Relaxed point defects in KGaSb4 (Pnma)

Each is one defect in a periodic cell, named by the atoms that it adds and removes. Nearby atoms may have rearranged, and its site needn't be the most stable one. Unless it was free, the lattice is the bulk crystal's, which may come from another functional.

One Ga vacancy (Ga11K12Sb48, charge +1, atomic moments summing to 0.9 μB), loosely relaxed in r2SCAN+rVV10:
71
Lattice="10.3837 0 0 0 12.6552 0 0 0 17.7743" pbc="T T T"
Sb 4.855 3.136 0.796
Sb 4.863 11.63 0.766
Sb 4.858 7.39 0.895
K 1.897 1.056 1.141
K 1.924 5.265 1.163
K 1.92 9.496 1.156
Sb 8.666 1.055 1.765
Sb 8.656 5.271 1.758
Sb 8.651 9.498 1.771
Ga 7.11 3.156 2.26
Ga 7.124 7.381 2.298
Ga 7.102 11.613 2.258
Sb 1.22 3.159 3.999
Sb 1.174 7.381 3.996
Sb 1.221 11.588 3.985
Sb 4.417 1.082 4.428
Sb 9.701 1.069 4.413
Sb 4.464 5.306 4.432
Sb 9.668 5.28 4.417
Sb 4.459 9.491 4.424
Sb 9.669 9.533 4.423
Sb 6.35 3.145 4.806
Sb 6.339 11.605 4.803
Sb 6.392 7.37 4.851
Ga 1.916 3.169 6.569
Ga 1.9 7.388 6.557
Ga 1.923 11.605 6.553
Sb 3.451 1.059 7.103
Sb 3.447 5.283 7.091
Sb 3.447 9.492 7.086
K 7.059 1.043 7.672
K 7.055 5.244 7.683
K 7.058 9.52 7.673
Sb 10.021 11.613 7.942
Sb 10.014 3.161 7.959
Sb 10.007 7.382 7.968
Sb 0.322 1.05 9.779
Sb 0.32 5.264 9.783
Sb 0.327 9.505 9.764
K 3.264 3.16 10.12
K 3.285 7.38 10.05
K 3.273 11.609 10.086
Sb 6.918 7.397 10.62
Sb 6.856 3.122 10.708
Sb 6.847 11.626 10.714
Ga 8.443 1.047 11.196
Ga 8.422 5.273 11.173
Ga 8.448 9.514 11.179
Sb 4.109 5.285 12.888
Sb 4.031 9.488 12.867
Sb 0.729 11.6 13.233
Sb 0.61 3.166 13.256
Sb 0.654 7.336 13.325
Sb 5.971 7.402 13.282
Sb 6.025 3.235 13.405
Sb 5.985 11.478 13.408
Sb 9.194 9.525 13.744
Sb 9.171 1.026 13.752
Sb 9.07 5.266 13.763
Sb 3.701 1.034 14.685
Ga 3.3 5.305 15.396
Ga 3.275 9.419 15.401
Sb 1.891 3.084 15.809
Sb 1.905 11.665 15.834
Sb 1.69 7.354 15.97
K 8.629 3.181 16.613
K 8.499 7.397 16.605
K 8.618 11.571 16.615
Sb 5.713 1.068 16.762
Sb 5.554 5.298 16.825
Sb 5.552 9.458 16.796

One Ga vacancy (Ga11K12Sb48, charge +3), loosely relaxed in r2SCAN+rVV10:
71
Lattice="10.3837 0 0 0 12.6552 0 0 0 17.7743" pbc="T T T"
Sb 4.857 3.168 0.798
Sb 4.89 11.63 0.771
Sb 4.892 7.403 0.857
K 1.931 1.054 1.152
K 1.944 5.294 1.207
K 1.956 9.509 1.196
Sb 8.68 1.069 1.784
Sb 8.665 5.274 1.772
Sb 8.66 9.499 1.801
Ga 7.118 3.168 2.265
Ga 7.134 7.383 2.302
Ga 7.127 11.627 2.275
Sb 1.192 3.163 4.008
Sb 1.15 7.394 4.021
Sb 1.189 11.605 4.009
Sb 4.402 1.087 4.412
Sb 9.678 1.081 4.441
Sb 4.427 5.31 4.41
Sb 9.66 5.287 4.43
Sb 4.437 9.495 4.394
Sb 9.655 9.543 4.458
Sb 6.318 3.162 4.789
Sb 6.354 7.374 4.831
Sb 6.312 11.607 4.791
Ga 1.9 3.16 6.572
Ga 1.884 7.385 6.574
Ga 1.915 11.601 6.569
Sb 3.444 1.064 7.088
Sb 3.431 5.276 7.072
Sb 3.444 9.489 7.061
K 7.059 1.035 7.622
K 7.042 5.251 7.644
K 7.038 9.517 7.649
Sb 10.009 3.147 7.973
Sb 9.992 7.386 7.984
Sb 10.029 11.595 7.977
Sb 0.325 1.051 9.8
Sb 0.329 5.262 9.777
Sb 0.329 9.494 9.802
K 3.296 7.391 9.998
K 3.283 3.164 10.069
K 3.26 11.588 10.057
Sb 6.899 7.411 10.633
Sb 6.874 3.121 10.684
Sb 6.807 11.65 10.708
Ga 8.447 1.045 11.202
Ga 8.443 5.329 11.157
Ga 8.434 9.545 11.179
Sb 4.099 5.304 12.85
Sb 4.114 9.447 12.854
Sb 0.581 3.148 13.24
Sb 0.67 11.597 13.217
Sb 5.982 3.239 13.323
Sb 6.039 7.352 13.308
Sb 0.522 7.355 13.417
Sb 6.053 11.427 13.428
Sb 9.146 1.025 13.772
Sb 9.004 5.221 13.762
Sb 9.078 9.58 13.788
Sb 3.813 0.962 14.663
Ga 3.316 5.271 15.365
Ga 3.303 9.388 15.375
Sb 1.955 3.02 15.734
Sb 1.951 11.651 15.775
Sb 1.714 7.34 15.984
K 8.66 3.177 16.654
K 8.516 7.399 16.663
K 8.654 11.593 16.69
Sb 5.747 1.083 16.808
Sb 5.567 5.298 16.799
Sb 5.572 9.483 16.775

One Ga vacancy (Ga11K12Sb48, charge -1), loosely relaxed in r2SCAN+rVV10:
71
Lattice="10.3837 0 0 0 12.6552 0 0 0 17.7743" pbc="T T T"
K 1.857 1.044 1.019
Sb 4.832 3.209 1.017
Sb 4.836 7.391 0.997
Sb 4.807 11.571 1.037
K 1.907 5.25 1.108
K 1.889 9.513 1.071
Sb 8.688 5.261 1.742
Sb 8.674 9.505 1.744
Sb 8.666 1.056 1.764
Ga 7.145 3.17 2.322
Ga 7.161 7.38 2.316
Ga 7.133 11.605 2.321
Sb 1.274 3.143 3.989
Sb 1.253 7.372 4.012
Sb 1.267 11.584 3.988
Sb 9.741 1.062 4.399
Sb 9.727 5.274 4.394
Sb 9.719 9.511 4.392
Sb 4.546 1.067 4.49
Sb 4.562 5.299 4.499
Sb 4.574 9.492 4.503
Sb 6.465 3.147 4.902
Sb 6.504 7.361 4.906
Sb 6.474 11.592 4.906
Ga 1.972 3.171 6.567
Ga 1.941 7.389 6.591
Ga 1.964 11.598 6.567
Sb 3.49 1.054 7.134
Sb 3.49 5.284 7.136
Sb 3.493 9.496 7.137
K 7.118 1.047 7.748
K 7.112 5.247 7.742
K 7.108 9.499 7.749
Sb 10.068 3.184 7.948
Sb 10.062 7.378 8.027
Sb 10.061 11.585 7.953
Sb 0.309 1.056 9.775
Sb 0.35 5.235 9.839
Sb 0.343 9.517 9.836
K 3.293 7.406 10.084
K 3.27 3.139 10.193
K 3.272 11.643 10.205
Sb 6.964 7.371 10.633
Sb 6.833 3.133 10.687
Sb 6.847 11.62 10.705
Ga 8.412 1.056 11.185
Ga 8.428 5.219 11.214
Ga 8.427 9.526 11.221
Sb 4.111 5.385 12.905
Sb 4.142 9.434 12.931
Sb 0.719 3.167 13.141
Sb 0.689 11.526 13.144
Sb 5.782 3.099 13.349
Sb 0.577 7.365 13.341
Sb 6.102 7.364 13.324
Sb 3.56 1.108 13.425
Sb 5.801 11.697 13.38
Sb 9.264 1.054 13.697
Sb 9.12 5.216 13.799
Sb 9.117 9.547 13.799
Ga 3.274 5.28 15.409
Ga 3.255 9.472 15.425
Sb 2.232 2.827 15.596
Sb 2.158 11.894 15.586
Sb 1.673 7.365 15.96
K 8.166 3.045 16.505
K 8.221 11.71 16.521
K 8.421 7.387 16.574
Sb 4.941 1.053 16.884
Sb 5.48 5.302 16.926
Sb 5.467 9.491 16.937

One Ga vacancy (Ga11K12Sb48, charge +2, atomic moments summing to 0.5 μB), loosely relaxed in r2SCAN+rVV10:
71
Lattice="10.3837 0 0 0 12.6552 0 0 0 17.7743" pbc="T T T"
Sb 4.846 3.15 0.811
Sb 4.854 11.617 0.803
Sb 4.857 7.393 0.893
K 1.891 1.054 1.15
K 1.924 5.276 1.2
K 1.922 9.497 1.186
Sb 8.675 1.059 1.78
Sb 8.656 5.277 1.774
Sb 8.654 9.499 1.781
Ga 7.114 3.159 2.259
Ga 7.121 7.387 2.297
Ga 7.11 11.615 2.266
Sb 1.191 3.157 4.012
Sb 1.166 7.382 4.022
Sb 1.198 11.596 4.005
Sb 4.424 1.082 4.42
Sb 9.68 1.07 4.437
Sb 4.451 5.303 4.417
Sb 9.66 5.283 4.43
Sb 4.448 9.5 4.415
Sb 9.662 9.529 4.434
Sb 6.346 3.153 4.797
Sb 6.368 7.376 4.837
Sb 6.335 11.603 4.802
Ga 1.92 3.162 6.57
Ga 1.909 7.385 6.572
Ga 1.925 11.608 6.561
Sb 3.463 1.057 7.096
Sb 3.454 5.272 7.081
Sb 3.453 9.496 7.083
K 7.067 1.054 7.629
K 7.055 9.518 7.647
K 7.058 5.254 7.651
Sb 10.032 3.168 7.98
Sb 10.015 7.386 7.988
Sb 10.03 11.621 7.957
Sb 0.331 1.06 9.8
Sb 0.341 5.275 9.803
Sb 0.317 9.518 9.786
K 3.297 7.384 10.003
K 3.283 3.162 10.073
K 3.271 11.602 10.07
Sb 6.907 7.392 10.609
Sb 6.869 3.132 10.683
Sb 6.827 11.652 10.688
Ga 8.447 1.052 11.198
Ga 8.438 5.284 11.172
Ga 8.42 9.516 11.169
Sb 4.096 5.304 12.861
Sb 4.069 9.441 12.858
Sb 0.617 3.172 13.228
Sb 0.699 11.604 13.227
Sb 6.021 7.355 13.283
Sb 5.979 3.229 13.356
Sb 0.57 7.379 13.355
Sb 5.976 11.458 13.378
Sb 9.177 1.046 13.76
Sb 9.055 5.254 13.776
Sb 9.109 9.58 13.761
Sb 3.78 0.96 14.678
Ga 3.311 5.276 15.374
Ga 3.296 9.395 15.387
Sb 1.937 3.035 15.741
Sb 1.93 11.645 15.804
Sb 1.701 7.342 15.955
K 8.643 3.188 16.643
K 8.491 7.399 16.633
K 8.654 11.588 16.659
Sb 5.705 1.056 16.82
Sb 5.546 5.298 16.827
Sb 5.549 9.47 16.809

One Ga vacancy (Ga11K12Sb48, charge -2, atomic moments summing to 0.4 μB), loosely relaxed in r2SCAN+rVV10:
71
Lattice="10.3837 0 0 0 12.6552 0 0 0 17.7743" pbc="T T T"
K 1.876 1.057 1.004
Sb 4.847 3.207 1.028
K 1.894 5.226 1.044
Sb 4.842 7.39 0.972
K 1.871 9.542 1.023
Sb 4.828 11.573 1.03
Sb 8.699 5.269 1.75
Sb 8.655 1.051 1.766
Sb 8.694 9.496 1.753
Ga 7.15 3.178 2.33
Ga 7.157 7.382 2.315
Ga 7.136 11.586 2.327
Sb 1.287 3.148 3.98
Sb 1.3 7.366 3.98
Sb 1.29 11.593 3.973
Sb 9.747 1.065 4.395
Sb 9.756 5.286 4.393
Sb 9.763 9.502 4.39
Sb 4.557 1.067 4.507
Sb 4.556 5.286 4.506
Sb 4.561 9.496 4.516
Sb 6.477 3.151 4.915
Sb 6.49 7.362 4.903
Sb 6.475 11.587 4.914
Ga 1.976 3.17 6.568
Ga 1.97 7.383 6.575
Ga 1.982 11.6 6.561
Sb 3.494 1.059 7.149
Sb 3.503 5.271 7.158
Sb 3.501 9.498 7.164
K 7.12 1.039 7.739
K 7.107 5.253 7.743
K 7.116 9.49 7.737
Sb 10.08 11.59 7.943
Sb 10.076 3.179 7.954
Sb 10.08 7.38 7.988
Sb 0.31 1.049 9.783
Sb 0.346 5.251 9.826
Sb 0.359 9.504 9.81
K 3.303 7.391 10.126
K 3.267 3.106 10.275
K 3.276 11.686 10.281
Sb 6.925 7.375 10.601
Sb 6.85 3.135 10.659
Sb 6.867 11.589 10.668
Ga 8.402 1.042 11.176
Ga 8.407 5.235 11.191
Ga 8.434 9.491 11.186
Sb 4.119 5.334 12.909
Sb 4.081 9.474 12.925
Sb 0.643 3.193 13.188
Sb 0.664 11.527 13.199
Sb 5.858 3.099 13.35
Sb 0.576 7.354 13.318
Sb 6.033 7.402 13.288
Sb 5.854 11.664 13.348
Sb 3.645 1.119 13.628
Sb 9.207 1.053 13.697
Sb 9.056 5.249 13.778
Sb 9.082 9.515 13.764
Ga 3.251 5.267 15.399
Ga 3.223 9.51 15.422
Sb 2.078 2.898 15.637
Sb 2.013 11.848 15.663
Sb 1.684 7.369 15.934
K 8.224 3.058 16.494
K 8.277 11.694 16.501
K 8.42 7.396 16.559
Sb 5.014 1.062 16.872
Sb 5.471 5.281 16.911
Sb 5.464 9.502 16.913

One Sb vacancy (Ga12K12Sb47, charge +1), loosely relaxed in r2SCAN+rVV10:
71
Lattice="10.3837 0 0 0 12.6552 0 0 0 17.7743" pbc="T T T"
Sb 4.807 3.156 0.898
Sb 4.88 7.384 0.927
Sb 4.813 11.607 0.91
K 1.862 1.067 1.09
K 1.863 5.294 1.116
K 1.885 9.457 1.102
Sb 8.59 1.065 1.837
Sb 8.581 5.2 1.918
Sb 8.598 9.585 1.923
Ga 6.987 3.095 2.442
Ga 7.148 7.383 2.355
Ga 7 11.676 2.44
Sb 1.254 3.167 3.93
Sb 1.275 11.603 3.896
Sb 1.204 7.386 4.01
Sb 9.75 1.065 4.434
Sb 9.691 5.303 4.542
Sb 4.481 5.351 4.455
Sb 4.509 9.46 4.479
Sb 9.733 9.544 4.531
Sb 3.852 1.135 4.899
Sb 6.084 3.029 4.949
Sb 6.466 7.355 4.911
Sb 6.092 11.766 4.974
Ga 2.111 3.164 6.449
Ga 1.985 11.474 6.444
Ga 1.925 7.378 6.574
Sb 3.56 5.301 7.126
Sb 3.552 9.471 7.142
K 7.171 9.54 7.642
K 7.258 1.074 7.694
K 7.201 5.199 7.653
Sb 10.245 3.086 7.933
Sb 10.046 7.378 7.952
Sb 10.169 11.654 7.958
Sb 0.379 5.259 9.752
Sb 0.37 9.484 9.762
Sb 0.41 1.043 9.868
K 3.303 3.188 10.083
K 3.299 7.384 10.099
K 3.298 11.58 10.091
Sb 6.919 3.151 10.623
Sb 6.931 7.375 10.593
Sb 6.919 11.608 10.622
Ga 8.463 5.26 11.145
Ga 8.454 9.492 11.15
Ga 8.455 1.052 11.183
Sb 4.002 1.064 12.883
Sb 4.006 5.288 12.891
Sb 4.003 9.499 12.891
Sb 0.695 3.143 13.296
Sb 5.914 3.146 13.287
Sb 0.7 7.36 13.292
Sb 5.929 7.367 13.267
Sb 0.69 11.581 13.303
Sb 5.914 11.584 13.287
Sb 9.168 1.064 13.745
Sb 9.17 5.279 13.713
Sb 9.168 9.495 13.716
Ga 3.264 1.052 15.437
Ga 3.28 5.276 15.447
Ga 3.272 9.488 15.447
Sb 1.729 3.168 15.942
Sb 1.723 7.378 15.946
Sb 1.724 11.597 15.947
K 8.491 3.169 16.609
K 8.495 7.387 16.641
K 8.487 11.602 16.611
Sb 5.527 1.049 16.856
Sb 5.545 5.265 16.87
Sb 5.537 9.498 16.87

One Sb vacancy (Ga12K12Sb47, charge -1), relaxed in r2SCAN+rVV10:
71
Lattice="10.3837 0 0 0 12.6552 0 0 0 17.7743" pbc="T T T"
Sb 4.836 3.179 0.903
Sb 4.837 7.38 0.911
Sb 4.85 11.592 0.903
K 1.877 5.283 1.195
K 1.898 1.021 1.264
K 1.899 9.528 1.272
Sb 8.64 1.091 1.765
Sb 8.64 5.349 1.781
Sb 8.671 9.518 1.789
Ga 7.123 3.224 2.279
Ga 7.089 7.442 2.349
Ga 7.125 11.616 2.303
Sb 1.162 3.186 4.007
Sb 1.214 7.429 4.042
Sb 1.029 11.696 4.274
Sb 4.555 1.119 4.403
Sb 4.443 5.342 4.448
Sb 9.682 5.339 4.439
Sb 9.529 1.211 4.464
Sb 9.604 9.496 4.485
Sb 4.392 9.64 4.538
Sb 6.423 3.23 4.845
Sb 6.293 7.465 4.905
Sb 6.425 11.616 4.87
Ga 1.899 3.239 6.566
Ga 1.909 7.463 6.614
Ga 1.789 11.86 6.832
Sb 3.542 1.178 7.048
Sb 3.456 5.338 7.109
Sb 3.329 9.652 7.21
K 7.118 1.047 7.627
K 7.202 5.253 7.67
K 7.26 9.591 7.732
Sb 10.092 3.023 8.027
Sb 10.037 7.42 8.012
Sb 10.34 12.642 8.843
Sb 0.289 9.628 9.722
Sb 0.352 5.217 9.757
K 3.151 3.074 10.031
K 3.174 7.402 10.102
K 3.245 11.614 10.146
Sb 7.069 3.003 10.56
Sb 6.928 7.313 10.657
Sb 6.845 11.478 10.712
Ga 8.6 0.792 10.958
Ga 8.481 5.193 11.158
Ga 8.487 9.415 11.192
Sb 3.959 1.039 12.902
Sb 4.094 5.183 12.862
Sb 3.968 9.427 12.92
Sb 5.999 3.009 13.23
Sb 0.783 3.16 13.289
Sb 0.703 7.312 13.327
Sb 5.942 7.308 13.319
Sb 0.859 11.439 13.311
Sb 5.836 11.54 13.359
Sb 9.365 0.957 13.51
Sb 9.17 5.225 13.732
Sb 9.221 9.467 13.754
Ga 3.298 5.21 15.42
Ga 3.261 1.036 15.469
Ga 3.267 9.427 15.486
Sb 1.716 3.135 15.983
Sb 1.747 7.304 15.985
Sb 1.75 11.557 16.007
K 8.484 3.124 16.508
K 8.49 11.63 16.512
K 8.512 7.374 16.576
Sb 5.538 1.057 16.865
Sb 5.551 5.275 16.855
Sb 5.555 9.474 16.862

One Sb vacancy (Ga12K12Sb47, charge -3), relaxed in r2SCAN+rVV10:
71
Lattice="10.3837 0 0 0 12.6552 0 0 0 17.7743" pbc="T T T"
Sb 4.897 3.168 0.903
Sb 4.876 7.373 0.912
Sb 4.891 11.637 0.934
K 1.911 1.07 1.249
K 1.934 5.26 1.286
K 1.945 9.509 1.278
Sb 8.699 1.09 1.759
Sb 8.637 5.228 1.825
Sb 8.697 9.493 1.777
Ga 7.162 7.386 2.333
Ga 7.179 11.634 2.358
Ga 7.08 3.114 2.488
Sb 1.194 7.385 4.02
Sb 1.227 3.153 4.075
Sb 1.221 11.615 4.076
Sb 9.673 1.074 4.432
Sb 4.539 5.174 4.374
Sb 4.624 9.636 4.449
Sb 9.687 5.264 4.46
Sb 9.607 9.57 4.476
Sb 5.801 2.553 4.728
Sb 6.366 7.383 4.852
Sb 6.536 11.722 4.888
Ga 1.987 7.403 6.534
Ga 2.045 3.085 6.607
Ga 2.037 11.729 6.609
Sb 3.505 5.283 7.039
Sb 3.504 9.536 7.067
Sb 3.599 1.076 7.168
K 7.09 5.078 7.381
K 7.142 9.51 7.596
K 7.12 1.061 7.659
Sb 10.095 3.156 7.993
Sb 10.076 7.398 7.972
Sb 10.085 11.629 8.014
Sb 0.346 5.282 9.807
Sb 0.349 9.495 9.828
Sb 0.378 1.071 9.851
K 3.327 3.177 9.977
K 3.333 7.403 9.951
K 3.305 11.646 10.006
Sb 6.93 3.17 10.644
Sb 6.916 7.376 10.613
Sb 6.924 11.603 10.654
Ga 8.459 1.056 11.194
Ga 8.452 5.279 11.194
Ga 8.443 9.487 11.203
Sb 3.932 1.082 12.859
Sb 3.918 5.313 12.852
Sb 3.936 9.507 12.876
Sb 5.839 3.178 13.276
Sb 5.864 7.375 13.269
Sb 5.848 11.599 13.297
Sb 0.66 3.166 13.374
Sb 0.65 7.383 13.39
Sb 0.652 11.595 13.373
Sb 9.123 1.081 13.783
Sb 9.112 5.294 13.785
Sb 9.11 9.512 13.792
Ga 3.256 1.059 15.44
Ga 3.254 5.285 15.439
Ga 3.251 9.493 15.457
Sb 1.728 3.172 16.011
Sb 1.717 7.383 16.03
Sb 1.722 11.608 16.01
K 8.463 3.182 16.662
K 8.487 7.373 16.671
K 8.478 11.613 16.656
Sb 5.525 1.056 16.827
Sb 5.531 5.29 16.816
Sb 5.517 9.506 16.869

One Sb vacancy (Ga12K12Sb47, charge -2, atomic moments summing to 0.4 μB), loosely relaxed in r2SCAN+rVV10:
71
Lattice="10.3837 0 0 0 12.6552 0 0 0 17.7743" pbc="T T T"
Sb 4.827 3.161 0.868
Sb 4.85 7.37 0.9
Sb 4.872 11.615 0.924
K 1.878 1.065 1.234
K 1.885 5.256 1.273
K 1.946 9.496 1.254
Sb 8.666 1.075 1.769
Sb 8.683 9.463 1.784
Sb 8.536 5.165 1.902
Ga 7.121 7.375 2.333
Ga 7.164 11.607 2.344
Ga 6.97 3.026 2.483
Sb 1.176 7.37 4.013
Sb 1.174 11.599 4.039
Sb 1.173 3.172 4.07
Sb 9.645 1.067 4.44
Sb 4.544 5.186 4.439
Sb 9.651 5.277 4.505
Sb 9.581 9.551 4.484
Sb 4.641 9.65 4.463
Sb 5.908 2.594 4.903
Sb 6.378 7.39 4.868
Sb 6.606 11.705 4.907
Ga 1.969 7.439 6.53
Ga 2.076 11.735 6.533
Ga 2.023 3.146 6.581
Sb 3.689 1.148 6.933
Sb 3.481 5.327 7.067
Sb 3.516 9.55 7.068
K 7.114 5.112 7.461
K 7.158 9.512 7.618
K 7.213 1.028 7.725
Sb 10.127 3.163 8.015
Sb 10.075 7.411 7.969
Sb 10.169 11.655 7.998
Sb 0.365 5.307 9.813
Sb 0.371 9.502 9.819
Sb 0.372 1.077 9.889
K 3.333 3.167 9.926
K 3.332 11.68 9.925
K 3.331 7.419 9.955
Sb 6.923 3.172 10.646
Sb 6.927 7.376 10.609
Sb 6.924 11.603 10.66
Ga 8.446 1.061 11.224
Ga 8.459 5.277 11.185
Ga 8.456 9.489 11.189
Sb 3.923 5.303 12.849
Sb 3.942 1.08 12.867
Sb 3.935 9.527 12.871
Sb 5.844 3.173 13.281
Sb 5.852 7.381 13.253
Sb 5.856 11.6 13.299
Sb 0.658 3.158 13.37
Sb 0.664 7.375 13.375
Sb 0.641 11.593 13.372
Sb 9.124 1.08 13.803
Sb 9.126 5.295 13.769
Sb 9.118 9.499 13.776
Ga 3.254 1.053 15.444
Ga 3.258 5.282 15.434
Ga 3.254 9.494 15.453
Sb 1.734 3.171 16.005
Sb 1.725 7.38 16.016
Sb 1.719 11.604 16.003
K 8.478 3.175 16.667
K 8.494 7.354 16.69
K 8.481 11.603 16.662
Sb 5.535 1.047 16.83
Sb 5.538 5.276 16.824
Sb 5.529 9.496 16.86

One interstitial K atom (Ga12K13Sb48, charge +1), relaxed in r2SCAN+rVV10:
73
Lattice="10.3837 0 0 0 12.6552 0 0 0 17.7743" pbc="T T T"
Sb 4.92 3.301 0.839
Sb 4.914 7.249 0.837
K 0.206 11.608 0.917
Sb 4.813 11.596 0.924
K 1.884 5.266 1.178
K 2.266 1.35 1.341
K 2.247 9.184 1.34
Sb 8.514 1.159 1.829
Sb 8.721 5.276 1.822
Sb 8.515 9.395 1.82
Ga 7.083 11.6 2.333
Ga 7.079 3.288 2.372
Ga 7.076 7.265 2.365
Sb 1.278 11.585 4.048
Sb 1.208 3.177 4.054
Sb 1.214 7.344 4.061
Sb 9.709 1.061 4.43
Sb 9.705 9.508 4.422
Sb 4.495 1.07 4.473
Sb 4.419 5.291 4.503
Sb 9.679 5.288 4.494
Sb 4.49 9.504 4.478
Sb 6.357 3.188 4.908
Sb 6.361 7.339 4.905
Sb 6.399 11.585 4.895
Ga 1.924 3.165 6.608
Ga 1.92 7.386 6.616
Ga 1.94 11.602 6.625
Sb 3.471 1.062 7.12
Sb 3.469 9.488 7.127
Sb 3.445 5.276 7.163
K 7.085 1.052 7.715
K 7.069 5.265 7.74
K 7.084 9.482 7.724
Sb 10.024 3.165 7.973
Sb 10.02 7.383 7.979
Sb 10.03 11.602 7.967
Sb 0.335 1.052 9.788
Sb 0.34 5.269 9.792
Sb 0.329 9.491 9.791
K 3.29 3.158 10.061
K 3.283 7.391 10.068
K 3.292 11.605 10.083
Sb 6.911 3.165 10.645
Sb 6.909 7.365 10.651
Sb 6.913 11.602 10.662
Ga 8.443 1.062 11.18
Ga 8.453 5.265 11.189
Ga 8.433 9.479 11.177
Sb 3.969 5.281 12.85
Sb 3.979 1.086 12.884
Sb 3.98 9.482 12.881
Sb 0.683 11.583 13.209
Sb 0.702 3.166 13.332
Sb 5.89 3.157 13.292
Sb 0.701 7.351 13.327
Sb 5.887 7.356 13.298
Sb 5.863 11.586 13.295
Sb 9.191 1.074 13.721
Sb 9.189 9.491 13.715
Sb 9.159 5.284 13.751
Ga 3.261 1.094 15.431
Ga 3.262 5.272 15.412
Ga 3.26 9.447 15.428
Sb 1.772 11.597 15.82
Sb 1.722 3.177 15.987
Sb 1.72 7.362 15.983
K 8.148 11.606 16.264
K 8.513 3.144 16.585
K 8.517 7.407 16.577
Sb 5.62 5.275 16.681
Sb 5.497 1.077 16.883
Sb 5.499 9.465 16.878

One interstitial Ga atom (Ga13K12Sb48, charge +1), loosely relaxed in r2SCAN+rVV10:
73
Lattice="10.3837 0 0 0 12.6552 0 0 0 17.7743" pbc="T T T"
Sb 4.859 3.169 0.944
Sb 4.867 7.391 0.895
Sb 4.85 11.583 0.886
K 1.892 5.236 1.01
K 1.893 1.083 1.1
K 1.892 9.466 1.074
Sb 8.635 1.04 1.734
Sb 8.681 5.299 1.781
Sb 8.655 9.507 1.766
Ga 7.151 3.18 2.326
Ga 7.127 7.389 2.324
Ga 7.108 11.599 2.331
Sb 1.568 7.181 3.903
Sb 1.475 11.617 3.92
Sb 1.31 3.25 4
Sb 10.05 9.377 4.245
Sb 9.801 1.09 4.306
Sb 9.773 5.345 4.403
Sb 4.279 9.387 4.437
Sb 4.353 1.275 4.46
Sb 4.568 5.249 4.537
Sb 6.046 11.621 4.778
Sb 6.527 3.105 4.907
Sb 6.392 7.432 4.881
Ga 8.719 11.488 5.512
Ga 1.958 11.626 6.541
Ga 1.89 3.21 6.604
Ga 1.933 7.335 6.551
Sb 3.422 1.107 7.141
Sb 3.406 9.476 7.133
Sb 3.484 5.262 7.178
K 7.029 5.282 7.739
K 6.97 1.087 7.806
Sb 9.963 7.374 7.824
K 6.931 9.448 7.814
Sb 9.959 3.189 7.917
Sb 10.08 11.638 8
Sb 0.284 5.309 9.71
Sb 0.289 9.417 9.71
Sb 0.296 1.141 9.79
K 3.272 3.194 10.11
K 3.279 7.377 10.099
K 3.245 11.621 10.089
Sb 6.886 3.173 10.678
Sb 6.881 7.366 10.687
Sb 6.903 11.59 10.662
Ga 8.409 1.06 11.199
Ga 8.438 5.274 11.18
Ga 8.429 9.47 11.174
Sb 4.016 1.06 12.905
Sb 3.973 5.284 12.908
Sb 3.986 9.514 12.887
Sb 0.703 3.134 13.278
Sb 5.894 3.162 13.336
Sb 0.73 7.358 13.28
Sb 5.871 7.368 13.338
Sb 0.701 11.591 13.301
Sb 5.913 11.574 13.323
Sb 9.172 1.066 13.737
Sb 9.203 5.282 13.718
Sb 9.197 9.486 13.71
Ga 3.26 9.493 15.438
Ga 3.277 1.052 15.451
Ga 3.257 5.273 15.455
Sb 1.719 3.151 15.928
Sb 1.715 7.386 15.943
Sb 1.726 11.604 15.953
K 8.483 11.59 16.539
K 8.485 3.184 16.563
K 8.48 7.384 16.556
Sb 5.545 9.487 16.826
Sb 5.542 1.065 16.876
Sb 5.53 5.259 16.862

One interstitial Ga atom (Ga13K12Sb48, charge +3), loosely relaxed in r2SCAN+rVV10:
73
Lattice="10.3837 0 0 0 12.6552 0 0 0 17.7743" pbc="T T T"
Sb 4.985 11.616 0.868
K 1.752 1.102 1.002
Sb 4.799 3.173 0.967
Sb 4.809 7.37 0.971
K 1.744 9.426 0.991
K 1.836 5.277 1.06
Sb 8.649 1.074 1.681
Sb 8.66 5.27 1.7
Sb 8.644 9.466 1.698
Ga 7.127 3.172 2.249
Ga 7.127 7.363 2.271
Ga 7.22 11.6 2.341
Ga 3.586 11.538 3.19
Sb 1.262 3.199 3.932
Sb 1.265 7.362 3.956
Sb 1.029 11.591 4.116
Sb 9.646 1.215 4.325
Sb 9.7 5.299 4.344
Sb 9.616 9.376 4.356
Sb 4.549 5.249 4.452
Sb 4.706 0.918 4.691
Sb 4.769 9.561 4.725
Sb 6.506 3.162 4.846
Sb 6.543 7.261 4.878
Sb 6.782 11.572 4.99
Ga 1.939 3.177 6.499
Ga 1.954 7.38 6.52
Ga 1.874 11.603 6.64
Sb 3.472 5.265 7.076
Sb 3.398 1.048 7.183
Sb 3.418 9.505 7.192
K 7.041 1.079 7.848
K 7.07 5.261 7.818
K 7.067 9.439 7.848
Sb 10.041 3.153 7.884
Sb 10.068 7.394 7.926
Sb 9.986 11.588 8.005
Sb 0.286 5.249 9.729
Sb 0.299 1.077 9.758
Sb 0.317 9.468 9.794
K 3.26 3.184 10.106
K 3.262 7.345 10.104
K 3.245 11.602 10.144
Sb 6.895 3.161 10.723
Sb 6.885 7.371 10.701
Sb 6.898 11.585 10.696
Ga 8.423 1.039 11.212
Ga 8.428 5.266 11.187
Ga 8.424 9.466 11.221
Sb 4.009 1.053 12.891
Sb 3.992 5.279 12.913
Sb 4.005 9.496 12.899
Sb 0.709 3.142 13.267
Sb 0.711 7.359 13.272
Sb 0.685 11.58 13.292
Sb 5.882 3.142 13.371
Sb 5.888 7.356 13.353
Sb 5.905 11.574 13.356
Sb 9.188 1.071 13.735
Sb 9.202 5.278 13.707
Sb 9.191 9.482 13.744
Ga 3.195 1.066 15.407
Ga 3.226 5.269 15.441
Ga 3.198 9.469 15.417
Sb 1.678 3.172 15.929
Sb 1.677 7.361 15.934
Sb 1.708 11.595 15.936
K 8.478 3.198 16.506
K 8.453 7.352 16.506
K 8.44 11.608 16.49
Sb 5.452 1.132 16.839
Sb 5.468 5.267 16.903
Sb 5.444 9.433 16.869
